Relaxed structures: Rh(001) on HfSiO4(100) (zircon structure)

The metal film is strained to fit the substrate, and the learned potential PET-MAD placed it. DFT then relaxed the substrate's upper half and the film's two nearest planes, with the rest of the film rigid.

The substrate's slab alone (18 Hf, 72 O and 18 Si atoms), relaxed in r2SCAN+rVV10:
108
Lattice="5.9641 0 0 0 19.6997 0 0 0 27.5997" pbc="T T F"
O 2.48 1.641 5.5
O 3.483 4.925 5.5
O 2.48 8.208 5.5
O 3.483 11.491 5.5
O 2.48 14.775 5.5
O 3.483 18.058 5.5
O 4.838 0.458 6.553
Si 3.689 1.641 6.557
O 4.838 2.825 6.553
O 1.126 3.742 6.553
Si 2.274 4.925 6.557
O 1.126 6.108 6.553
O 4.838 7.025 6.553
Si 3.689 8.208 6.557
O 4.838 9.391 6.553
O 1.126 10.308 6.553
Si 2.274 11.491 6.557
O 1.126 12.674 6.553
O 4.838 13.592 6.553
Si 3.689 14.775 6.557
O 4.838 15.958 6.553
O 1.126 16.875 6.553
Si 2.274 18.058 6.557
O 1.126 19.241 6.553
Hf 0.808 1.641 6.723
Hf 5.156 4.925 6.723
Hf 0.808 8.208 6.723
Hf 5.156 11.491 6.723
Hf 0.808 14.775 6.723
Hf 5.156 18.058 6.723
O 2.705 1.641 7.901
O 3.259 4.925 7.901
O 2.705 8.208 7.901
O 3.259 11.492 7.901
O 2.705 14.775 7.901
O 3.259 18.058 7.901
O 0.346 1.642 8.747
O 5.618 4.925 8.747
O 0.346 8.208 8.747
O 5.618 11.492 8.747
O 0.346 14.775 8.747
O 5.618 18.058 8.747
O 4.144 0.427 9.956
Hf 2.237 1.642 9.956
Si 5.219 1.642 9.956
O 4.144 2.856 9.956
O 1.82 3.711 9.956
Si 0.746 4.925 9.956
Hf 3.728 4.925 9.956
O 1.82 6.139 9.956
O 4.144 6.994 9.956
Hf 2.237 8.208 9.956
Si 5.219 8.208 9.956
O 4.144 9.423 9.956
O 1.82 10.277 9.956
Si 0.746 11.492 9.956
Hf 3.728 11.492 9.956
O 1.82 12.706 9.956
O 4.144 13.561 9.956
Hf 2.237 14.775 9.956
Si 5.219 14.775 9.956
O 4.144 15.989 9.956
O 1.82 16.844 9.956
Si 0.746 18.058 9.956
Hf 3.728 18.058 9.956
O 1.82 19.273 9.956
O 0.347 1.642 11.165
O 5.617 4.925 11.165
O 0.347 8.208 11.165
O 5.617 11.492 11.165
O 0.347 14.775 11.165
O 5.617 18.058 11.165
O 2.705 1.642 12.011
O 3.259 4.925 12.011
O 2.705 8.208 12.011
O 3.259 11.492 12.011
O 2.705 14.775 12.011
O 3.259 18.058 12.011
Hf 0.808 1.642 13.189
Hf 5.156 4.925 13.189
Hf 0.808 8.208 13.189
Hf 5.156 11.492 13.189
Hf 0.808 14.775 13.189
Hf 5.156 18.058 13.189
O 4.838 0.459 13.359
Si 3.689 1.642 13.354
O 4.838 2.825 13.358
O 1.125 3.742 13.358
Si 2.274 4.925 13.354
O 1.126 6.108 13.358
O 4.838 7.025 13.359
Si 3.689 8.208 13.354
O 4.838 9.391 13.358
O 1.125 10.308 13.358
Si 2.274 11.492 13.354
O 1.126 12.675 13.358
O 4.838 13.592 13.359
Si 3.689 14.775 13.354
O 4.838 15.958 13.358
O 1.125 16.875 13.358
Si 2.274 18.058 13.354
O 1.126 19.241 13.358
O 2.48 1.642 14.411
O 3.483 4.925 14.411
O 2.48 8.208 14.411
O 3.483 11.491 14.411
O 2.48 14.775 14.411
O 3.483 18.058 14.411

The strained film alone (68 Rh atoms), relaxed in r2SCAN+rVV10:
68
Lattice="5.9641 0 0 0 19.6997 0 0 0 27.5997" pbc="T T F"
Rh 0.74 0.796 16.562
Rh 3.196 1.955 16.562
Rh 5.652 3.114 16.562
Rh 2.143 4.272 16.562
Rh 4.599 5.431 16.562
Rh 1.091 6.59 16.562
Rh 3.547 7.749 16.562
Rh 0.038 8.908 16.562
Rh 2.494 10.066 16.562
Rh 4.95 11.225 16.562
Rh 1.442 12.384 16.562
Rh 3.898 13.543 16.562
Rh 0.389 14.702 16.562
Rh 2.845 15.861 16.562
Rh 5.301 17.019 16.562
Rh 1.793 18.178 16.562
Rh 4.249 19.337 16.562
Rh 2.49 0.216 18.442
Rh 4.946 1.374 18.442
Rh 1.438 2.533 18.442
Rh 3.894 3.692 18.442
Rh 0.385 4.851 18.442
Rh 2.841 6.01 18.442
Rh 5.297 7.168 18.442
Rh 1.789 8.327 18.442
Rh 4.245 9.486 18.442
Rh 0.736 10.645 18.442
Rh 3.192 11.804 18.442
Rh 5.648 12.963 18.442
Rh 2.14 14.121 18.442
Rh 4.595 15.28 18.442
Rh 1.087 16.439 18.442
Rh 3.543 17.598 18.442
Rh 0.035 18.756 18.442
Rh 0.735 0.795 20.364
Rh 3.191 1.953 20.364
Rh 5.647 3.112 20.364
Rh 2.138 4.271 20.364
Rh 4.594 5.43 20.364
Rh 1.086 6.589 20.364
Rh 3.542 7.747 20.364
Rh 0.033 8.906 20.364
Rh 2.489 10.065 20.364
Rh 4.945 11.224 20.364
Rh 1.437 12.383 20.364
Rh 3.893 13.541 20.364
Rh 0.384 14.7 20.364
Rh 2.84 15.859 20.364
Rh 5.296 17.018 20.364
Rh 1.788 18.177 20.364
Rh 4.243 19.335 20.364
Rh 2.489 0.215 22.258
Rh 4.945 1.374 22.258
Rh 1.437 2.533 22.258
Rh 3.893 3.692 22.258
Rh 0.384 4.85 22.258
Rh 2.84 6.009 22.258
Rh 5.296 7.168 22.258
Rh 1.788 8.327 22.258
Rh 4.243 9.486 22.258
Rh 0.735 10.644 22.258
Rh 3.191 11.803 22.258
Rh 5.647 12.962 22.258
Rh 2.138 14.121 22.258
Rh 4.594 15.28 22.258
Rh 1.086 16.439 22.258
Rh 3.542 17.597 22.258
Rh 0.033 18.756 22.258
